Relaxed crystal structures

Pd5B2 (P-3m1), relaxed in r2SCAN:
{"group": "P-3m1", "cell": {"a": 2.88, "c": 12.483}, "sites": [["Pd", "1a", 0, 0, 0], ["Pd", "2d", "1/3", "2/3", 0.1836], ["Pd", "2d", "1/3", "2/3", 0.4045], ["B", "2d", "2/3", "1/3", 0.294]]}

Pd7B4 (C2/c), relaxed in r2SCAN:
{"group": "C2/c", "cell": {"a": 22.375, "b": 5.433, "c": 5.507, "beta": 125.49}, "sites": [["Pd", "4e", 0, 0.0897, 0.25], ["Pd", "8f", 0.1426, 0.0924, 0.2409], ["Pd", "8f", 0.2851, 0.0867, 0.2431], ["Pd", "8f", 0.4274, 0.0797, 0.2532], ["B", "8f", 0.0373, 0.2481, -0.0032], ["B", "8f", 0.1803, 0.2486, 0.0023]]}

Pd3B (Cmcm), relaxed in r2SCAN:
{"group": "Cmcm", "cell": {"a": 4.217, "b": 11.974, "c": 4.271}, "sites": [["Pd", "4c", 0, 0.9229, 0.25], ["Pd", "4c", 0, 0.5839, 0.25], ["Pd", "4c", 0, 0.2651, 0.25], ["B", "4c", 0, 0.1028, 0.25]]}

Pd3B (P21/c), no spin, relaxed in r2SCAN:
{"group": "P2_1/c", "cell": {"a": 8.839, "b": 4.996, "c": 5.669, "beta": 121.7}, "sites": [["Pd", "4e", 0.9166, 0.3475, 0.2529], ["Pd", "4e", 0.2616, 0.3491, 0.2464], ["Pd", "4e", 0.5766, 0.3369, 0.2454], ["B", "4e", 0.1816, 0.0033, 0.0051]]}

Pd3B2 (Pbcn), no spin, relaxed in r2SCAN:
{"group": "Pbcn", "cell": {"a": 7.831, "b": 5.562, "c": 5.485}, "sites": [["Pd", "8d", 0.1609, 0.3981, 0.4284], ["Pd", "4c", 0, 0.9456, 0.25], ["B", "8d", 0.1038, 0.2514, 0.0627]]}

Pd7B4 (C2/c), relaxed in r2SCAN:
{"group": "C2/c", "cell": {"a": 21.707, "b": 5.543, "c": 5.46, "beta": 124.65}, "sites": [["Pd", "4e", 0, 0.0817, 0.25], ["Pd", "8f", 0.1408, 0.0945, 0.2599], ["Pd", "8f", 0.283, 0.0817, 0.2437], ["Pd", "8f", 0.4312, 0.0699, 0.2214], ["B", "8f", 0.1033, 0.7526, 0.0265], ["B", "8f", 0.1733, 0.2521, -0.0158]]}

Pd7B4 (P21/c), relaxed in r2SCAN:
{"group": "P2_1/c", "cell": {"a": 22.289, "b": 5.434, "c": 5.524, "beta": 125.32}, "sites": [["Pd", "4e", 0.0368, 0.3358, 0.2479], ["Pd", "4e", 0.1802, 0.3357, 0.2438], ["Pd", "4e", 0.3232, 0.3382, 0.2521], ["Pd", "4e", 0.4649, 0.3413, 0.2521], ["Pd", "4e", 0.6062, 0.3366, 0.2596], ["Pd", "4e", 0.7477, 0.3405, 0.2585], ["Pd", "4e", 0.8925, 0.3314, 0.2566], ["B", "4e", 0.0706, 0.4993, -0.0128], ["B", "4e", 0.1487, -0.0019, 0.0136], ["B", "4e", 0.2897, 0.0002, 0.0023], ["B", "4e", 0.4296, 0.0021, -0.001]]}

Pd3B2 (Ia-3), relaxed in r2SCAN:
{"group": "Ia-3", "cell": {"a": 10.072}, "sites": [["Pd", "48e", 0.3863, 0.1598, 0.3852], ["B", "8b", 0.25, 0.25, 0.25], ["B", "24d", 0.4576, 0, 0.25]]}
